Relaxed structures: P63/mmc Ti(0001) on P-3m1 SrZn2As2(10-11)

14 cells of Ti(0001) on 3 of SrZn2As2(10-11), with [10-10] along [1-10-1]; the film is strained by +1.2% and −2.9% in the plane and +0.4% along its normal. The learned potential PET-MAD placed the film on the substrate, for up to three pairs of terminations. DFT then relaxed up to 6 Å on each side of the interface, with the rest of the substrate held and the rest of the film rigid, and the same atoms of each slab alone.

The interface (As42Sr21Ti70Zn42), relaxed in r2SCAN+rVV10:
175
Lattice="-6.3034 -8.1093 0 6.3034 -8.1093 0 0 0 44.8" pbc="T T F"
Zn -0.003 -13.338 6.544
Zn -2.104 -5.229 6.544
Zn 2.098 -5.229 6.544
As -2.105 -12.108 6.698
As 2.097 -12.108 6.698
As -0.004 -3.998 6.698
Sr -4.211 -9.837 6.882
Sr -0.009 -9.837 6.882
Sr 4.194 -9.837 6.882
As -0.008 -15.68 7.08
As -2.109 -7.571 7.08
As 2.093 -7.571 7.08
Zn -4.208 -6.458 8.002
Zn -0.006 -6.458 8.002
Zn 4.196 -6.458 8.002
Zn -2.1 -11.702 9.218
Zn 2.102 -11.702 9.218
Zn 0.001 -3.593 9.218
As -4.205 -10.483 9.955
As -0.003 -10.483 9.955
As 4.2 -10.483 9.955
Sr -2.107 -8.183 10.187
Sr 2.096 -8.183 10.187
Sr -0.006 -0.074 10.187
As -4.205 -5.878 10.422
As -0.003 -5.878 10.422
As 4.199 -5.878 10.422
Zn 0 -12.783 11.137
Zn -2.101 -4.674 11.137
Zn 2.101 -4.674 11.137
Zn -4.202 -10.025 12.467
Zn 0 -10.025 12.467
Zn 4.202 -10.025 12.467
As -2.101 -8.837 13.228
As 2.101 -8.837 13.228
As 0 -0.727 13.228
Sr -4.202 -6.533 13.428
Sr 0 -6.533 13.428
Sr 4.202 -6.533 13.428
As 0 -12.338 13.628
As -2.101 -4.229 13.628
As 2.101 -4.229 13.628
Zn -2.101 -11.15 14.389
Zn 2.101 -11.15 14.389
Zn 0 -3.041 14.389
Zn -2.101 -8.392 15.719
Zn 2.101 -8.392 15.719
Zn 0 -0.282 15.719
As -4.202 -7.204 16.48
As 0 -7.204 16.48
As 4.202 -7.204 16.48
Sr 0 -13.009 16.68
Sr -2.101 -4.9 16.68
Sr 2.101 -4.9 16.68
As -2.101 -10.705 16.881
As 2.101 -10.705 16.881
As 0 -2.596 16.881
Zn -4.202 -9.517 17.642
Zn 0 -9.517 17.642
Zn 4.202 -9.517 17.642
Zn -4.202 -6.758 18.971
Zn 0 -6.758 18.971
Zn 4.202 -6.758 18.971
As 0 -13.68 19.732
As -2.101 -5.57 19.732
As 2.101 -5.57 19.732
Sr -2.101 -11.376 19.932
Sr 2.101 -11.376 19.932
Sr 0 -3.266 19.932
As -4.202 -9.072 20.133
As 0 -9.072 20.133
As 4.202 -9.072 20.133
Zn 0 -15.993 20.894
Zn -2.101 -7.884 20.894
Zn 2.101 -7.884 20.894
Zn 0 -13.235 22.223
Zn -2.101 -5.125 22.223
Zn 2.101 -5.125 22.223
As -2.098 -12.072 22.982
As 2.095 -12.11 23.024
As -0.017 -3.998 23.063
Sr -4.203 -9.767 23.195
Sr 4.201 -9.781 23.232
Sr -0.002 -9.742 23.188
As 2.113 -7.412 23.343
As 0.006 -15.559 23.37
As -2.116 -7.425 23.386
Zn 4.241 -6.241 24.097
Zn -4.217 -6.282 24.186
Zn -0.02 -6.295 24.197
Zn -2.058 -11.512 25.431
Zn 2.131 -11.5 25.441
Zn -0.019 -3.504 25.542
Sr 2.18 -8.012 26.236
As -4.218 -10.383 26.259
As 0.064 -10.23 26.254
Sr 6.193 -8.164 26.349
Sr -2.127 -8.206 26.35
As 4.165 -10.407 26.516
As 4.329 -5.706 26.711
As -4.29 -6.024 26.895
As -0.059 -5.922 26.946
Zn 0.136 -12.493 27.009
Zn -2.243 -4.684 26.967
Zn 2.068 -4.585 27.112
Ti 0.231 -10.595 28.927
Ti 1.62 -2.234 28.857
Ti -2.414 -11.998 28.969
Ti -1.141 -3.253 29.035
Ti -0.256 -13.842 29.146
Ti 2.286 -12.526 29.142
Ti 2.911 -9.661 29.134
Ti 0.534 -7.881 29.127
Ti 3.406 -6.715 29.086
Ti -1.725 -6.229 29.135
Ti -4.341 -7.514 29.186
Ti 5.634 -8.642 29.418
Ti 1.057 -5.159 29.408
Ti -2.087 -9.117 29.463
Ti -0.77 -12.064 31.241
Ti 2.349 -7.992 31.303
Ti -2.152 -4.577 31.314
Ti 1.419 -13.922 31.375
Ti 1.848 -10.954 31.398
Ti -3.136 -10.539 31.399
Ti 4.498 -9.889 31.448
Ti -0.286 -9.251 31.449
Ti -5.219 -8.726 31.432
Ti 5.031 -6.931 31.444
Ti 2.912 -5.186 31.409
Ti 0.475 -3.361 31.384
Ti -2.637 -7.442 31.465
Ti -0.001 -6.427 31.452
Ti -0.277 -13.782 33.732
Ti 2.424 -12.624 33.732
Ti -2.528 -12.044 33.732
Ti 0.173 -10.886 33.732
Ti 2.875 -9.728 33.732
Ti -2.078 -9.148 33.732
Ti 5.576 -8.569 33.732
Ti 0.623 -7.99 33.732
Ti -4.329 -7.411 33.732
Ti 3.325 -6.831 33.732
Ti -1.628 -6.252 33.732
Ti 1.074 -5.094 33.732
Ti -1.177 -3.356 33.732
Ti 1.524 -2.197 33.732
Ti 1.435 -13.885 36.098
Ti -0.816 -12.148 36.098
Ti 1.885 -10.989 36.098
Ti -3.068 -10.41 36.098
Ti 4.586 -9.831 36.098
Ti -0.366 -9.251 36.098
Ti -5.319 -8.672 36.098
Ti 2.335 -8.093 36.098
Ti -2.617 -7.514 36.098
Ti 5.037 -6.934 36.098
Ti 0.084 -6.355 36.098
Ti 2.785 -5.197 36.098
Ti -2.167 -4.617 36.098
Ti 0.534 -3.459 36.098
Ti -0.27 -13.75 38.279
Ti 2.431 -12.591 38.279
Ti -2.522 -12.012 38.279
Ti 0.18 -10.854 38.279
Ti 2.881 -9.695 38.279
Ti -2.071 -9.116 38.279
Ti 5.583 -8.537 38.279
Ti 0.63 -7.958 38.279
Ti -4.322 -7.378 38.279
Ti 3.332 -6.799 38.279
Ti -1.621 -6.22 38.279
Ti 1.08 -5.061 38.279
Ti -1.171 -3.324 38.279
Ti 1.531 -2.165 38.279

The strained slab of P63/mmc Ti(0001) alone (Ti70), relaxed in r2SCAN+rVV10:
70
Lattice="-6.3034 -8.1093 0 6.3034 -8.1093 0 0 0 22.4" pbc="T T F"
Ti -0.287 -13.787 6.675
Ti 2.417 -12.629 6.677
Ti -2.536 -12.049 6.676
Ti 0.164 -10.891 6.671
Ti 2.866 -9.732 6.674
Ti -2.087 -9.152 6.675
Ti 5.568 -8.573 6.675
Ti 0.616 -7.996 6.674
Ti -4.338 -7.416 6.671
Ti 3.314 -6.836 6.67
Ti -1.636 -6.256 6.671
Ti 1.065 -5.099 6.676
Ti -1.185 -3.361 6.671
Ti 1.515 -2.201 6.672
Ti 1.411 -13.908 8.836
Ti -0.837 -12.167 8.836
Ti 1.861 -11.009 8.836
Ti -3.092 -10.431 8.836
Ti 4.564 -9.854 8.836
Ti -0.388 -9.273 8.836
Ti -5.34 -8.692 8.836
Ti 2.314 -8.113 8.836
Ti -2.64 -7.532 8.835
Ti 5.011 -6.955 8.835
Ti 0.06 -6.378 8.836
Ti 2.763 -5.219 8.836
Ti -2.187 -4.637 8.835
Ti 0.512 -3.478 8.835
Ti -0.3 -13.81 11.201
Ti 2.402 -12.652 11.201
Ti -2.551 -12.073 11.201
Ti 0.151 -10.914 11.201
Ti 2.852 -9.756 11.201
Ti -2.101 -9.176 11.201
Ti 5.554 -8.597 11.201
Ti 0.601 -8.018 11.201
Ti -4.352 -7.439 11.201
Ti 3.302 -6.859 11.201
Ti -1.65 -6.28 11.201
Ti 1.051 -5.122 11.201
Ti -1.2 -3.384 11.201
Ti 1.501 -2.226 11.201
Ti 1.412 -13.913 13.568
Ti -0.839 -12.176 13.568
Ti 1.862 -11.017 13.568
Ti -3.09 -10.438 13.568
Ti 4.564 -9.859 13.568
Ti -0.389 -9.279 13.568
Ti -5.341 -8.7 13.568
Ti 2.313 -8.121 13.568
Ti -2.64 -7.542 13.568
Ti 5.014 -6.963 13.568
Ti 0.061 -6.383 13.568
Ti 2.763 -5.225 13.568
Ti -2.19 -4.646 13.568
Ti 0.512 -3.487 13.568
Ti -0.293 -13.778 15.748
Ti 2.409 -12.62 15.748
Ti -2.544 -12.04 15.748
Ti 0.157 -10.882 15.748
Ti 2.859 -9.723 15.748
Ti -2.094 -9.144 15.748
Ti 5.56 -8.565 15.748
Ti 0.608 -7.986 15.748
Ti -4.345 -7.406 15.748
Ti 3.309 -6.827 15.748
Ti -1.644 -6.248 15.748
Ti 1.058 -5.09 15.748
Ti -1.194 -3.352 15.748
Ti 1.508 -2.193 15.748
